Relaxed structures from a DFT study of interstitial H at the coincidence interface of Al-terminated θ-CuAl2(001) with two sheets of graphene

They can include metastable forms and reference structures, such as a clean host or a free molecule. Learned potentials proposed many of the starting structures, and made any amorphous part.

A periodic cell (Al64Cu32H), relaxed in r2SCAN+rVV10:
97
Lattice="11.9776 0 0 0 11.9776 0 0 0 9.5793" pbc="T T T"
Al 5.059 2.054 0.048
Al 11.038 2.054 0
Al 0.971 3.961 0
Al 6.962 3.957 0.008
Al 3.967 5.048 -0.001
Al 5.055 8.036 0.001
Al 11.041 8.038 0.006
Al 0.969 9.943 0.044
Al 2.054 0.97 0.055
Al 3.974 11.028 0.053
Cu 0.002 0.012 1.202
Cu 6.026 0.007 1.202
Cu 3.011 3.022 1.203
Cu 9.003 3.008 1.198
Cu 0.017 5.996 1.196
Cu 6.011 6.002 1.198
Cu 3.014 8.977 1.201
Cu 8.999 8.991 1.197
Al 3.969 0.966 2.395
Al 9.946 0.967 2.393
Al 0.967 2.058 2.393
Al 6.968 2.054 2.392
Al 5.056 3.965 2.394
Al 11.042 3.957 2.395
Al 8.05 5.048 2.396
Al 2.058 5.054 2.395
Al 3.968 6.944 2.394
Al 9.953 6.95 2.393
Al 0.97 8.033 2.394
Al 6.961 8.041 2.394
Al 5.059 9.94 2.395
Al 11.035 9.944 2.396
Al 2.056 11.032 2.393
Al 8.058 11.031 2.396
Cu 0 0.013 3.586
Cu 6.024 0.008 3.586
Cu 3.013 3.02 3.587
Cu 9.004 3.006 3.592
Cu 0.015 5.996 3.591
Cu 6.009 6.002 3.593
Cu 3.015 8.976 3.585
Cu 9 8.99 3.591
Al 2.053 0.969 4.735
Al 5.058 2.055 4.743
Al 0.966 9.943 4.739
Al 3.972 11.028 4.734
Al 8.051 0.964 4.791
Al 11.038 2.055 4.79
Al 0.971 3.962 4.788
Al 6.962 3.96 4.783
Al 3.966 5.049 4.792
Al 9.954 5.046 4.79
Al 2.059 6.949 4.789
Al 8.049 6.951 4.792
Al 5.055 8.036 4.788
Al 11.041 8.04 4.781
Al 6.966 9.944 4.788
Al 9.953 11.034 4.791
Cu 0.022 0.021 5.979
Cu 3.002 3.001 5.981
Cu 8.998 3.007 5.986
Cu 0.017 6.001 5.985
Cu 6.01 5.997 5.987
Cu 3.023 8.997 5.979
Cu 9.005 8.992 5.986
Cu 6.005 11.976 5.98
H 3.017 0.007 7.192
Al 9.953 0.964 7.184
Al 4.168 1.164 7.183
Al 0.96 2.063 7.184
Al 6.973 2.054 7.183
Al 5.056 3.97 7.184
Al 11.039 3.959 7.184
Al 2.059 5.047 7.184
Al 8.05 5.047 7.185
Al 3.967 6.95 7.183
Al 9.954 6.95 7.183
Al 0.969 8.028 7.184
Al 6.964 8.04 7.184
Al 5.065 9.935 7.183
Al 11.03 9.944 7.184
Al 1.858 10.834 7.182
Al 8.051 11.033 7.184
Cu 0.022 0.022 8.387
Cu 6.004 -0.001 8.388
Cu 3.003 3.001 8.389
Cu 8.999 3.006 8.382
Cu 0.016 6.001 8.382
Cu 6.009 5.997 8.383
Cu 3.024 8.996 8.386
Cu 9.006 8.991 8.382
Al 8.051 0.964 9.577
Al 9.954 5.047 9.577
Al 2.059 6.949 9.576
Al 8.049 6.952 9.578
Al 6.965 9.943 9.577
Al 9.953 11.034 9.577

A periodic cell (Al64Cu32H), relaxed in r2SCAN+rVV10:
97
Lattice="11.9776 0 0 0 11.9776 0 0 0 9.5793" pbc="T T T"
H 1.598 2.136 0.987
Cu 11.965 -0.001 1.197
Cu 2.99 2.992 1.187
Cu 8.953 3.006 1.182
Cu 5.961 5.983 1.18
Cu 11.956 6.007 1.172
Cu 2.982 8.979 1.184
Cu 8.967 8.985 1.185
Cu 6.002 11.972 1.191
Al 3.975 0.944 2.407
Al 9.93 0.966 2.388
Al 6.926 2.044 2.384
Al 5.017 3.946 2.389
Al 10.992 3.974 2.356
Al 2.012 5.04 2.379
Al 8.008 5.044 2.375
Al 3.924 6.932 2.378
Al 9.915 6.947 2.376
Al 0.94 8.037 2.377
Al 6.928 8.027 2.381
Al 5.029 9.935 2.392
Al 11.007 9.937 2.388
Al 2.04 11.032 2.381
Al 8.031 11.029 2.39
Al 0.839 2.067 2.573
Cu 2.975 2.988 3.586
Cu 8.967 3.002 3.576
Cu 5.972 5.992 3.577
Cu 11.955 5.999 3.57
Cu 2.982 8.985 3.575
Cu 8.967 8.986 3.58
Cu 5.989 11.976 3.588
Cu 11.964 11.966 3.595
Al 2.048 0.94 4.807
Al 8.022 0.96 4.779
Al 5.028 2.046 4.787
Al 10.991 2.046 4.813
Al 0.929 3.956 4.784
Al 6.925 3.952 4.774
Al 3.932 5.036 4.774
Al 9.919 5.044 4.769
Al 2.026 6.945 4.768
Al 8.013 6.947 4.777
Al 5.023 8.031 4.771
Al 11.011 8.043 4.766
Al 0.944 9.939 4.777
Al 6.931 9.934 4.781
Al 3.943 11.023 4.779
Al 9.924 11.026 4.784
Cu 5.985 -0.001 5.979
Cu 11.967 0.009 5.988
Cu 2.98 3 5.973
Cu 8.959 3.005 5.972
Cu 5.973 5.99 5.97
Cu 11.961 6.004 5.96
Cu 2.986 8.983 5.97
Cu 8.974 8.987 5.974
Al 3.941 0.946 7.165
Al 9.921 0.96 7.183
Al 6.93 2.043 7.173
Al 0.935 2.062 7.194
Al 5.023 3.95 7.168
Al 10.999 3.968 7.159
Al 8.011 5.042 7.172
Al 2.031 5.051 7.155
Al 3.937 6.945 7.163
Al 9.915 6.95 7.162
Al 0.94 8.045 7.162
Al 6.934 8.027 7.167
Al 5.032 9.929 7.163
Al 11.009 9.949 7.182
Al 2.029 11.011 7.157
Al 8.027 11.029 7.173
Cu 11.951 6.022 8.348
Cu 11.965 0.017 8.384
Cu 2.99 2.998 8.357
Cu 8.967 3.002 8.368
Cu 5.971 5.992 8.364
Cu 2.984 8.979 8.366
Cu 8.967 8.989 8.369
Cu 5.988 11.976 8.371
Al 2.104 0.816 9.458
Al 0.919 4.008 9.51
Al 8.026 0.957 9.568
Al 5.021 2.024 9.566
Al 11.006 2.067 9.572
Al 6.911 3.946 9.562
Al 3.922 5.04 9.557
Al 9.912 5.051 9.552
Al 2.021 6.949 9.558
Al 8.007 6.946 9.565
Al 5.023 8.028 9.564
Al 11.007 8.046 9.559
Al 0.941 9.938 9.568
Al 6.934 9.933 9.569
Al 4.002 10.972 9.575
Al 9.928 11.026 9.573

A periodic cell (Al64Cu32H), relaxed in r2SCAN+rVV10:
97
Lattice="11.9776 0 0 0 11.9776 0 0 0 9.5793" pbc="T T T"
Al 5.042 2.033 0.002
Al 0.937 3.949 0.03
Al 2.041 6.947 0.013
Al 8.039 6.928 0
Al 5.049 8.027 0.013
Al 0.958 9.911 0.004
Al 9.922 11.004 0.003
Cu 2.986 2.991 1.188
Cu 8.989 2.981 1.194
Cu 5.995 5.976 1.194
Cu 11.974 5.989 1.195
Cu 3.001 8.979 1.194
Cu 8.983 8.97 1.193
Cu 5.992 11.968 1.194
Cu 11.976 11.96 1.196
Al 9.934 0.935 2.391
Al 3.946 0.95 2.39
Al 0.951 2.025 2.389
Al 6.943 2.035 2.391
Al 5.031 3.935 2.389
Al 11.029 3.94 2.391
Al 2.043 5.038 2.39
Al 8.034 5.02 2.39
Al 3.95 6.931 2.388
Al 9.932 6.929 2.389
Al 0.954 8.028 2.39
Al 6.946 8.019 2.389
Al 5.04 9.931 2.39
Al 11.02 9.921 2.39
Al 2.047 11.019 2.391
Al 8.031 11.012 2.39
Cu 2.987 2.991 3.59
Cu 8.991 2.981 3.587
Cu 5.995 5.976 3.585
Cu 11.972 5.991 3.585
Cu 3.003 8.977 3.585
Cu 8.984 8.968 3.587
Cu 5.991 11.968 3.585
Cu 11.974 11.961 3.584
Al 0.94 3.951 4.749
Al 2.032 0.935 4.784
Al 8.029 0.943 4.783
Al 5.046 2.032 4.777
Al 11.031 2.019 4.788
Al 6.951 3.934 4.785
Al 3.958 5.042 4.783
Al 9.942 5.023 4.79
Al 2.041 6.946 4.768
Al 8.04 6.927 4.78
Al 5.048 8.027 4.767
Al 11.023 8.015 4.787
Al 0.958 9.912 4.775
Al 6.946 9.928 4.781
Al 3.947 11.023 4.781
Al 9.922 11.005 4.776
Cu 3.019 2.988 5.971
Cu 8.993 2.978 5.982
Cu 0.013 5.967 5.983
Cu 6.015 5.979 5.976
Cu 3 8.981 5.979
Cu 8.979 8.964 5.981
Cu 11.957 11.914 5.971
Cu 5.99 11.969 5.981
Al 3.952 0.928 7.179
Al 9.924 0.925 7.18
Al 0.852 1.896 7.181
Al 6.954 2.026 7.18
H 1.921 3.43 7.167
Al 5.074 3.944 7.179
Al 11.042 3.919 7.181
Al 8.048 5.021 7.179
Al 2.111 5.273 7.184
Al 9.946 6.926 7.179
Al 4.053 7.012 7.178
Al 0.952 8.035 7.18
Al 6.948 8.023 7.178
Al 5.04 9.932 7.179
Al 11.008 9.9 7.18
Al 2.039 11.011 7.18
Al 8.025 11.006 7.18
Cu 3.013 2.989 8.385
Cu 8.993 2.978 8.378
Cu 0.011 5.968 8.378
Cu 6.014 5.98 8.381
Cu 3.001 8.98 8.379
Cu 8.979 8.963 8.377
Cu 11.954 11.914 8.389
Cu 5.988 11.972 8.378
Al 2.03 0.936 9.575
Al 8.03 0.943 9.577
Al 11.028 2.017 9.574
Al 6.949 3.933 9.573
Al 3.959 5.041 9.576
Al 9.942 5.023 9.572
Al 11.023 8.016 9.574
Al 6.946 9.929 9.577
Al 3.948 11.023 9.577

A periodic cell (Al60C80Cu30H), relaxed in r2SCAN+rVV10 with the first 58 atoms held:
171
Lattice="5.9905 5.9905 0 -11.981 5.9905 0 -0.4196 -0.4196 19.7198" pbc="T T T"
C -1.664 1.918 14.944
C -3.055 2.309 14.935
C 0.729 2.502 14.941
C -0.66 2.914 14.92
C -5.859 3.106 14.927
C -7.25 3.51 14.918
C -1.061 4.307 14.917
C -2.451 4.716 14.936
C -7.655 4.902 14.927
C -9.041 5.315 14.938
C -0.06 5.302 14.94
C -5.254 5.507 14.93
C 3.722 5.499 14.941
C 2.335 5.91 14.925
C -2.864 6.102 14.932
C -4.254 6.506 14.918
C -9.45 6.704 14.92
C -10.842 7.105 14.925
C 1.934 7.302 14.92
C -8.452 7.706 14.935
C 0.545 7.71 14.938
C -4.659 7.897 14.932
C -6.044 8.309 14.936
C -2.257 8.504 14.942
C -8.843 9.097 14.944
C -6.454 9.7 14.917
C -7.846 10.1 14.92
C -5.459 10.701 14.94
C -1.261 0.516 14.996
C 1.737 3.51 14.996
C -3.456 3.708 14.985
C -4.858 4.113 14.963
C 1.332 4.911 14.953
C -6.648 5.902 14.963
C -11.84 6.102 14.953
C -0.46 6.701 14.998
C -1.862 7.109 14.981
C -7.053 7.305 14.985
C -3.652 8.898 14.981
C -4.059 10.301 14.998
Cu -1.098 0.675 17.244
Cu 1.895 3.673 17.244
Cu -3.961 3.789 17.232
Cu -6.971 6.799 17.232
Cu -0.973 6.787 17.231
Cu -3.974 9.788 17.231
Al -3.086 1.701 18.49
Al -6.033 2.825 18.484
Al -0.11 2.755 18.494
Al -7.935 4.728 18.484
Al -1.942 4.727 18.487
Al 3.975 4.66 18.494
Al -10.982 5.792 18.486
Al -4.933 5.828 18.483
Al 1.022 5.769 18.486
Al -9.06 7.675 18.49
Al -3.03 7.73 18.478
Al -6.034 8.819 18.487
Al 1.438 2.106 1.108
Al -1.54 3.208 1.099
Al -5.631 5.136 1.086
Al 0.348 5.114 1.107
Al -8.627 6.225 1.099
Al -2.637 6.23 1.092
Al 3.333 6.199 1.116
Al -4.531 8.126 1.103
Al 1.463 8.118 1.09
Al -7.544 9.207 1.104
Al -1.535 9.227 1.104
Al -5.638 11.104 1.112
Cu -0.6 1.161 2.309
Cu -3.584 4.173 2.273
Cu 2.395 4.153 2.309
Cu -6.583 7.173 2.295
Cu -0.587 7.168 2.276
Cu -3.589 10.17 2.298
Al -2.625 2.132 3.469
Al -5.619 3.21 3.452
Al 0.373 3.188 3.492
Al -7.55 5.142 3.473
Al -1.548 5.13 3.451
Al 4.42 5.132 3.492
Al -10.535 6.209 3.485
Al -4.55 6.205 3.458
Al 1.443 6.194 3.47
Al -8.626 8.114 3.484
Al -2.624 8.131 3.459
Al -5.612 9.193 3.479
Cu -0.592 1.174 4.715
Cu -3.583 4.168 4.654
Cu 2.393 4.161 4.715
Cu -6.582 7.154 4.697
Cu -0.591 7.163 4.658
Cu -3.574 10.159 4.7
Al -4.528 2.114 5.801
Al -1.542 3.229 5.83
Al -5.626 5.099 5.816
Al 0.341 5.123 5.834
Al -2.64 6.215 5.803
Al -4.527 8.104 5.846
Al -7.51 9.223 5.792
Al -1.52 9.2 5.825
Al -5.646 11.084 5.795
Al 1.447 2.125 5.896
Al -8.624 6.209 5.879
Al 3.348 6.212 5.872
Cu -3.584 4.165 7.082
Cu -0.593 7.162 7.089
Cu -0.593 1.191 7.181
Cu 2.384 4.169 7.181
Cu -6.578 7.135 7.153
Cu -3.557 10.153 7.158
Al -7.371 4.963 8.043
Al -10.562 6.16 8.041
Al -8.579 8.148 8.038
Al -2.694 2.114 8.085
Al -5.544 3.132 8.131
Al 0.202 3.372 8.063
Al 4.508 5.06 8.088
Al -1.625 5.2 8.138
Al -4.491 6.213 8.074
Al 1.459 6.265 8.09
Al -2.658 8.054 8.069
Al -5.639 9.214 8.098
H -9.558 7.14 9.067
C -1.305 0.592 11.612
C -2.697 0.995 11.611
C 1.091 1.192 11.608
C -0.302 1.596 11.611
C 2.094 2.195 11.613
C -3.101 2.388 11.605
C -4.495 2.793 11.605
C -0.706 2.988 11.61
C -2.098 3.392 11.605
C -7.295 3.587 11.619
C 1.691 3.587 11.614
C -8.687 3.991 11.611
C 0.298 3.991 11.612
C -4.9 4.186 11.614
C 4.087 4.186 11.607
C -6.292 4.59 11.621
C 2.694 4.591 11.611
C -2.503 4.785 11.602
C -3.896 5.19 11.609
C 5.09 5.19 11.607
C -9.091 5.384 11.601
C -0.106 5.384 11.608
C -10.485 5.789 11.599
C -1.499 5.789 11.602
C -6.695 5.983 11.613
C 2.291 5.982 11.608
C -8.088 6.387 11.604
C 0.897 6.387 11.603
C -4.3 6.582 11.613
C -5.692 6.986 11.61
C -1.904 7.182 11.613
C -3.296 7.586 11.617
C -8.493 7.781 11.606
C 0.492 7.781 11.604
C -0.901 8.185 11.613
C -6.097 8.379 11.601
C -7.49 8.784 11.603
C -3.7 8.978 11.611
C -5.093 9.383 11.6
C -5.498 10.776 11.603
Cu -1.04 0.728 19.623
Cu 1.953 3.728 19.624
Cu -3.996 3.765 19.602
Cu -6.994 6.764 19.608
Cu -1.004 6.762 19.606
Cu -3.997 9.754 19.613

A periodic cell (Al60C80Cu30H), relaxed in r2SCAN+rVV10 with the first 58 atoms held:
171
Lattice="5.9905 5.9905 0 -11.981 5.9905 0 -0.4196 -0.4196 19.7198" pbc="T T T"
C -1.664 1.918 14.944
C -3.055 2.309 14.935
C 0.729 2.502 14.941
C -0.66 2.914 14.92
C -5.859 3.106 14.927
C -7.25 3.51 14.918
C -1.061 4.307 14.917
C -2.451 4.716 14.936
C -7.655 4.902 14.927
C -9.041 5.315 14.938
C -0.06 5.302 14.94
C -5.254 5.507 14.93
C 3.722 5.499 14.941
C 2.335 5.91 14.925
C -2.864 6.102 14.932
C -4.254 6.506 14.918
C -9.45 6.704 14.92
C -10.842 7.105 14.925
C 1.934 7.302 14.92
C -8.452 7.706 14.935
C 0.545 7.71 14.938
C -4.659 7.897 14.932
C -6.044 8.309 14.936
C -2.257 8.504 14.942
C -8.843 9.097 14.944
C -6.454 9.7 14.917
C -7.846 10.1 14.92
C -5.459 10.701 14.94
C -1.261 0.516 14.996
C 1.737 3.51 14.996
C -3.456 3.708 14.985
C -4.858 4.113 14.963
C 1.332 4.911 14.953
C -6.648 5.902 14.963
C -11.84 6.102 14.953
C -0.46 6.701 14.998
C -1.862 7.109 14.981
C -7.053 7.305 14.985
C -3.652 8.898 14.981
C -4.059 10.301 14.998
Cu -1.098 0.675 17.244
Cu 1.895 3.673 17.244
Cu -3.961 3.789 17.232
Cu -6.971 6.799 17.232
Cu -0.973 6.787 17.231
Cu -3.974 9.788 17.231
Al -3.086 1.701 18.49
Al -6.033 2.825 18.484
Al -0.11 2.755 18.494
Al -7.935 4.728 18.484
Al -1.942 4.727 18.487
Al 3.975 4.66 18.494
Al -10.982 5.792 18.486
Al -4.933 5.828 18.483
Al 1.022 5.769 18.486
Al -9.06 7.675 18.49
Al -3.03 7.73 18.478
Al -6.034 8.819 18.487
Al 1.433 2.111 1.113
Al -1.545 3.215 1.099
Al -5.63 5.133 1.083
Al 0.342 5.119 1.108
Al -8.627 6.227 1.097
Al -2.636 6.228 1.1
Al 3.329 6.203 1.113
Al -4.532 8.126 1.099
Al 1.457 8.125 1.099
Al -7.544 9.213 1.098
Al -1.532 9.226 1.1
Al -5.646 11.105 1.107
Cu -0.609 1.17 2.304
Cu -3.586 4.178 2.287
Cu 2.388 4.162 2.304
Cu -6.583 7.175 2.284
Cu -0.591 7.171 2.289
Cu -3.59 10.171 2.288
Al -2.626 2.144 3.475
Al -5.627 3.219 3.46
Al 0.363 3.198 3.494
Al -7.54 5.134 3.458
Al -1.552 5.134 3.471
Al 4.418 5.137 3.493
Al -10.557 6.204 3.474
Al -4.554 6.206 3.457
Al 1.433 6.196 3.474
Al -8.618 8.136 3.472
Al -2.626 8.135 3.457
Al -5.629 9.209 3.468
Cu -0.601 1.175 4.707
Cu -3.596 4.177 4.682
Cu 2.394 4.17 4.706
Cu -6.585 7.165 4.679
Cu -0.599 7.176 4.682
Cu -3.586 10.162 4.68
Al -4.493 2.081 5.771
Al -5.646 5.118 5.831
Al -2.643 6.219 5.824
Al -8.682 6.268 5.766
Al -4.541 8.118 5.82
Al -7.533 9.217 5.849
Al -1.538 9.222 5.834
Al -5.643 11.108 5.849
Al 1.42 2.151 5.879
Al -1.542 3.226 5.852
Al 0.344 5.122 5.851
Al 3.37 6.191 5.879
Cu -3.6 4.177 7.123
Cu -6.585 7.163 7.119
Cu -0.603 7.177 7.123
Cu -3.586 10.16 7.118
Cu -0.598 1.179 7.176
Cu 2.399 4.173 7.173
Al -5.598 3.183 7.998
Al -7.59 5.177 8.001
Al -4.49 6.271 8.045
Al -2.702 8.066 8.044
Al -2.693 2.104 8.096
Al 0.286 3.292 8.109
Al -1.547 5.126 8.103
Al 4.515 5.054 8.107
Al -10.489 6.236 8.096
Al 1.464 6.257 8.1
Al -8.657 8.075 8.095
Al -5.633 9.209 8.103
H -6.595 4.178 9.029
C -1.143 0.596 11.617
C -2.535 0.999 11.613
C -0.14 1.6 11.614
C -2.94 2.393 11.605
C -4.334 2.798 11.607
C -0.544 2.992 11.612
C -1.937 3.396 11.607
C -7.134 3.591 11.627
C 1.852 3.592 11.616
C -8.526 3.995 11.615
C 0.459 3.996 11.613
C -4.738 4.191 11.617
C -6.13 4.595 11.63
C 2.856 4.595 11.615
C -2.342 4.789 11.604
C -3.735 5.194 11.612
C -8.931 5.388 11.606
C 0.055 5.388 11.609
C -10.324 5.793 11.604
C -1.338 5.793 11.604
C -6.534 5.987 11.617
C 2.452 5.987 11.611
C -7.928 6.391 11.606
C 1.058 6.392 11.604
C -4.139 6.587 11.617
C -5.531 6.991 11.611
C -10.729 7.187 11.611
C -1.743 7.186 11.615
C -3.135 7.59 11.62
C -8.332 7.785 11.605
C 0.653 7.785 11.607
C -9.726 8.19 11.613
C -0.739 8.19 11.616
C -5.936 8.383 11.603
C -7.329 8.788 11.607
C -3.539 8.982 11.614
C -4.932 9.387 11.604
C -7.733 10.181 11.612
C -5.337 10.78 11.609
C -6.729 11.184 11.614
Cu -1.042 0.731 19.623
Cu 1.951 3.729 19.624
Cu -3.997 3.767 19.605
Cu -6.994 6.764 19.604
Cu -1.005 6.762 19.609
Cu -3.998 9.755 19.609

A periodic cell (Al60C80Cu30H), relaxed in r2SCAN+rVV10 with the first 58 atoms held:
171
Lattice="5.9905 5.9905 0 -11.981 5.9905 0 -0.4196 -0.4196 19.7198" pbc="T T T"
C -1.664 1.918 14.944
C -3.055 2.309 14.935
C 0.729 2.502 14.941
C -0.66 2.914 14.92
C -5.859 3.106 14.927
C -7.25 3.51 14.918
C -1.061 4.307 14.917
C -2.451 4.716 14.936
C -7.655 4.902 14.927
C -9.041 5.315 14.938
C -0.06 5.302 14.94
C -5.254 5.507 14.93
C 3.722 5.499 14.941
C 2.335 5.91 14.925
C -2.864 6.102 14.932
C -4.254 6.506 14.918
C -9.45 6.704 14.92
C -10.842 7.105 14.925
C 1.934 7.302 14.92
C -8.452 7.706 14.935
C 0.545 7.71 14.938
C -4.659 7.897 14.932
C -6.044 8.309 14.936
C -2.257 8.504 14.942
C -8.843 9.097 14.944
C -6.454 9.7 14.917
C -7.846 10.1 14.92
C -5.459 10.701 14.94
C -1.261 0.516 14.996
C 1.737 3.51 14.996
C -3.456 3.708 14.985
C -4.858 4.113 14.963
C 1.332 4.911 14.953
C -6.648 5.902 14.963
C -11.84 6.102 14.953
C -0.46 6.701 14.998
C -1.862 7.109 14.981
C -7.053 7.305 14.985
C -3.652 8.898 14.981
C -4.059 10.301 14.998
Cu -1.098 0.675 17.244
Cu 1.895 3.673 17.244
Cu -3.961 3.789 17.232
Cu -6.971 6.799 17.232
Cu -0.973 6.787 17.231
Cu -3.974 9.788 17.231
Al -3.086 1.701 18.49
Al -6.033 2.825 18.484
Al -0.11 2.755 18.494
Al -7.935 4.728 18.484
Al -1.942 4.727 18.487
Al 3.975 4.66 18.494
Al -10.982 5.792 18.486
Al -4.933 5.828 18.483
Al 1.022 5.769 18.486
Al -9.06 7.675 18.49
Al -3.03 7.73 18.478
Al -6.034 8.819 18.487
Al 1.432 2.112 1.112
Al -1.546 3.215 1.096
Al -5.632 5.134 1.085
Al 0.341 5.12 1.105
Al -8.629 6.228 1.098
Al -2.635 6.228 1.099
Al 3.33 6.204 1.113
Al -4.532 8.127 1.099
Al 1.457 8.124 1.1
Al -7.543 9.214 1.099
Al -1.533 9.227 1.103
Al -5.644 11.105 1.107
Cu -0.61 1.17 2.302
Cu -3.589 4.178 2.285
Cu 2.389 4.164 2.304
Cu -6.584 7.175 2.285
Cu -0.59 7.173 2.289
Cu -3.59 10.172 2.289
Al -2.632 2.142 3.47
Al -5.625 3.217 3.469
Al 0.354 3.208 3.481
Al -7.55 5.145 3.471
Al -1.549 5.131 3.461
Al 4.422 5.132 3.491
Al -10.554 6.203 3.474
Al -4.56 6.206 3.46
Al 1.434 6.202 3.472
Al -8.616 8.135 3.475
Al -2.624 8.141 3.461
Al -5.625 9.206 3.471
Cu -0.603 1.182 4.704
Cu -3.588 4.175 4.679
Cu 2.387 4.174 4.705
Cu -6.586 7.173 4.681
Cu -0.597 7.168 4.683
Cu -3.591 10.165 4.684
Al -4.541 2.129 5.828
Al 1.489 2.084 5.798
Al -1.546 3.233 5.847
Al -5.648 5.122 5.83
Al -8.614 6.202 5.846
Al -2.69 6.265 5.764
Al -4.564 8.141 5.843
Al -7.531 9.217 5.849
Al -1.541 9.223 5.838
Al 0.339 5.127 5.851
Al 3.348 6.215 5.856
Al -5.64 11.108 5.851
Cu -3.595 4.173 7.119
Cu -6.588 7.169 7.135
Cu -0.599 7.173 7.126
Cu -3.589 10.163 7.137
Cu -0.599 1.185 7.158
Cu 2.394 4.178 7.159
Al 0.356 3.223 8.002
Al -1.633 5.208 8.028
Al -2.708 2.085 8.066
Al -5.67 3.258 8.081
Al -7.505 5.097 8.1
Al 4.502 5.07 8.093
Al -10.493 6.243 8.098
Al -4.516 6.243 8.077
Al 1.493 6.283 8.069
Al -8.663 8.081 8.095
Al -2.683 8.082 8.073
Al -5.646 9.224 8.119
H -0.64 4.21 9.048
C -1.174 0.623 11.614
C -2.566 1.026 11.611
C 1.222 1.223 11.61
C -0.171 1.626 11.612
C 2.225 2.226 11.612
C -2.971 2.42 11.601
C -4.365 2.825 11.602
C -0.575 3.019 11.61
C -1.968 3.423 11.601
C -7.164 3.619 11.621
C 1.821 3.618 11.614
C -8.557 4.022 11.614
C 0.429 4.022 11.612
C -4.769 4.218 11.613
C 4.217 4.217 11.611
C -6.161 4.621 11.623
C 2.825 4.622 11.612
C -2.373 4.816 11.598
C -3.766 5.221 11.607
C 5.221 5.221 11.612
C -8.961 5.415 11.605
C 0.025 5.415 11.604
C -10.355 5.82 11.603
C -1.369 5.82 11.599
C -6.565 6.014 11.615
C 2.421 6.014 11.609
C -7.958 6.418 11.606
C 1.028 6.419 11.6
C -4.17 6.614 11.614
C -5.562 7.017 11.611
C -1.773 7.214 11.611
C -3.166 7.617 11.617
C -8.363 7.812 11.605
C 0.623 7.812 11.602
C -0.77 8.217 11.612
C -5.967 8.41 11.602
C -7.36 8.815 11.606
C -3.57 9.01 11.614
C -4.963 9.414 11.603
C -5.368 10.807 11.608
Cu -1.042 0.73 19.62
Cu 1.951 3.73 19.622
Cu -3.998 3.765 19.605
Cu -6.995 6.764 19.606
Cu -1.004 6.764 19.609
Cu -3.998 9.756 19.611
